Relaxed crystal structures

PrHS (P63/mmc), relaxed in r2SCAN:
{"group": "P6_3/mmc", "cell": {"a": 3.98, "c": 7.652}, "sites": [["Pr", "2c", "1/3", "2/3", 0.25], ["H", "2d", "1/3", "2/3", 0.75], ["S", "2a", 0, 0, 0]]}

YHSe (P63/mmc), relaxed in r2SCAN:
{"group": "P6_3/mmc", "cell": {"a": 3.845, "c": 7.841}, "sites": [["Y", "2c", "1/3", "2/3", 0.25], ["H", "2d", "1/3", "2/3", 0.75], ["Se", "2a", 0, 0, 0]]}

ScHTe (P63/mmc), relaxed in r2SCAN:
{"group": "P6_3/mmc", "cell": {"a": 3.762, "c": 8.255}, "sites": [["Sc", "2c", "1/3", "2/3", 0.25], ["H", "2d", "1/3", "2/3", 0.75], ["Te", "2a", 0, 0, 0]]}

KBeAs (P63/mmc), relaxed in r2SCAN:
{"group": "P6_3/mmc", "cell": {"a": 3.878, "c": 10.432}, "sites": [["Be", "2c", "1/3", "2/3", 0.25], ["As", "2d", "1/3", "2/3", 0.75], ["K", "2a", 0, 0, 0]]}

CsBeP (P63/mmc), relaxed in r2SCAN:
{"group": "P6_3/mmc", "cell": {"a": 3.783, "c": 11.773}, "sites": [["Be", "2c", "1/3", "2/3", 0.25], ["P", "2d", "1/3", "2/3", 0.75], ["Cs", "2a", 0, 0, 0]]}

LiCuS (P63/mmc), relaxed in r2SCAN:
{"group": "P6_3/mmc", "cell": {"a": 3.853, "c": 6.897}, "sites": [["Cu", "2c", "1/3", "2/3", 0.25], ["S", "2d", "1/3", "2/3", 0.75], ["Li", "2a", 0, 0, 0]]}

LiBaN (P63/mmc), relaxed in r2SCAN:
{"group": "P6_3/mmc", "cell": {"a": 3.868, "c": 7.889}, "sites": [["Li", "2c", "1/3", "2/3", 0.25], ["N", "2d", "1/3", "2/3", 0.75], ["Ba", "2a", 0, 0, 0]]}

KBeAs (Pnma), relaxed in r2SCAN:
{"group": "Pnma", "cell": {"a": 6.141, "b": 3.825, "c": 12.475}, "sites": [["K", "4c", 0.0986, 0.25, 0.1592], ["Be", "4c", 0.0656, 0.25, 0.4662], ["As", "4c", 0.3517, 0.25, 0.8883]]}

KBeAs (C2/m), relaxed in r2SCAN:
{"group": "C2/m", "cell": {"a": 13.056, "b": 3.824, "c": 6.076, "beta": 104.82}, "sites": [["K", "4i", 0.0902, 0, 0.3101], ["Be", "4i", 0.2162, 0, 0.9155], ["As", "4i", 0.3626, 0, 0.2043]]}
